Crystal record: Au2CdSiTe4 (I-4)

Au2CdSiTe4 was derived from Ag2ZnSiTe4 (I-4; itself a constructed crystal) by replacing Ag by Au, then replacing Zn by Cd.

How was it computed?
We optimised the atoms and lattice with plane-wave r2SCAN in our DFT code, keeping the symmetry. For comparison we relaxed it with the hybrid HSE06 (our DFT code) and PBEsol (our DFT code).

Computing times, on virtual CPUs of a shared AMD EPYC server
Method | k-points | One run
r2SCAN (our DFT code) | 9×9×9 | 2.8 min on 2 CPUs
PBEsol (our DFT code) | 9×9×9 | 2.9 min on 1 CPU
TASK (VASP) | 9×9×9 | not given
mBJ (VASP) | 9×9×9 | not given
TPSSh (VASP) | 3×3×3 | not given
HSE06 (our DFT code) | 9×9×9 | 96 s on 16 CPUs
One run is the wall time to compute the 8-atom cell from scratch, at fixed geometry with those k-points, plus any analysis of its bands, orbitals and charges, which differs between methods. Semilocal runs correct the energies, forces and stresses of TPSSh (VASP) for a coarse k-mesh, and a single run's time leaves them out.

Spin-orbit coupling is left out of the properties listed below, though the crystal holds Te.

Where are the atoms?
data_Au2CdSiTe4
_symmetry_space_group_name_H-M 'I-4'
_symmetry_Int_Tables_number 82
_cell_length_a 6.29
_cell_length_b 6.29
_cell_length_c 12.482
_cell_angle_alpha 90
_cell_angle_beta 90
_cell_angle_gamma 90
loop_
_atom_site_label
_atom_site_fract_x
_atom_site_fract_y
_atom_site_fract_z
Si1 0 0.5 0.25
Cd1 0 0 0.5
Au1 0 0 0
Au2 0.5 0 0.25
Te1 0.2438 0.2709 0.3671

What does the calculation predict?
Property | Method and value
Band gap (eV) | r2SCAN gives 0.08, HSE06 gives 0.55, PBEsol gives 0.00
Formation energy (eV/atom) | r2SCAN gives −0.149, HSE06 gives −0.202, PBEsol gives −0.070
Volume per atom (Å³) | r2SCAN gives 30.86, HSE06 gives 30.85, PBEsol gives 30.11
Harmonic-mean electron mass (m_e) | HSE06 gives 0.048
Harmonic-mean hole mass (m_e) | HSE06 gives 0.20

The r2SCAN gap is so narrow that the bands may be crossed or inverted. r2SCAN+D3(BJ)-ATM+SOC in our DFT code has no result, as its electronic state failed the program's own checks.

What is known of its stability?
At 0 K, r2SCAN finds no imaginary vibration at the zone centre, though the machine-learned potential PET-OMat-S finds a vibration that is very soft or unstable.